Lu6O3N2 (C2/m)

Lu6O3N2 was built from Sc6N5 (C2/m; itself a constructed crystal) by replacing 60% of the N by O in an ordered pattern, then replacing Sc by Lu.

Method
r2SCAN: meta-GGA DFT (our DFT code), gave the structure
HSE06: hybrid DFT (our DFT code), relaxed for itself
PBEsol: plane-wave DFT (our DFT code), relaxed for itself

Computing times, on virtual CPUs of a shared AMD EPYC server
Method | k-points | One run
r2SCAN (our DFT code) | 7×7×7 | 2.3 min on 1 CPU
r2SCAN (VASP) | 7×7×7 | not given
PBEsol (our DFT code) | 7×7×7 | 1.9 min on 1 CPU
r2SCAN (our DFT code, second run) | 7×7×7 | 80 s on 2 CPUs
HSE06 (our DFT code) | 7×7×7 | 2.8 min on 12 CPUs
One run is the wall time to compute the 11-atom cell from scratch, at fixed geometry with those k-points, plus any analysis of its bands, orbitals and charges, which differs between methods.

HSE06 tends to make a metal's bands too wide and its moments too large, so a GGA is often nearer to measurement. The density of states is a broadened average over interpolated bands, and can be 20% or more from the value at the Fermi level itself.

Structure
The crystal is monoclinic (C2/m). Its primitive cell in POSCAR format:
Lu6O3N2
1.0
2.8875 -4.9907 0.0061
2.8875 4.9907 0.0061
-1.9285 0 5.433
O N Lu
3 2 6
Direct
0 0 0
0.833 0.167 0.5
0.167 0.833 0.5
0.6679 0.3321 0
0.3321 0.6679 0
0.252 0.252 0.7607
0.748 0.748 0.2393
0.0753 0.4189 0.2432
0.9247 0.5811 0.7568
0.5811 0.9247 0.7568
0.4189 0.0753 0.2432

Properties
Formation energy (eV/atom): r2SCAN gives −2.388, HSE06 gives −2.198, PBEsol gives −2.297
Volume per atom (Å³): r2SCAN gives 14.25, HSE06 gives 14.43, PBEsol gives 13.97
Bulk modulus (GPa): PBEsol gives 154
Density of states within 0.4 eV of E_F (states/eV per atom): r2SCAN gives 0.33, HSE06 gives 0.29, PBEsol gives 0.32
Shear modulus (GPa): PBEsol gives 96
Debye temperature from elasticity (K): PBEsol gives 385

It has no band gap in r2SCAN, and the states at the Fermi level are mainly Lu d. It has none in HSE06 either. The machine-learned potential SevenNet-l3i5 disagrees on the shear modulus, giving 70 GPa.

Stability
At 0 K, PBEsol finds no imaginary vibration at the zone centre.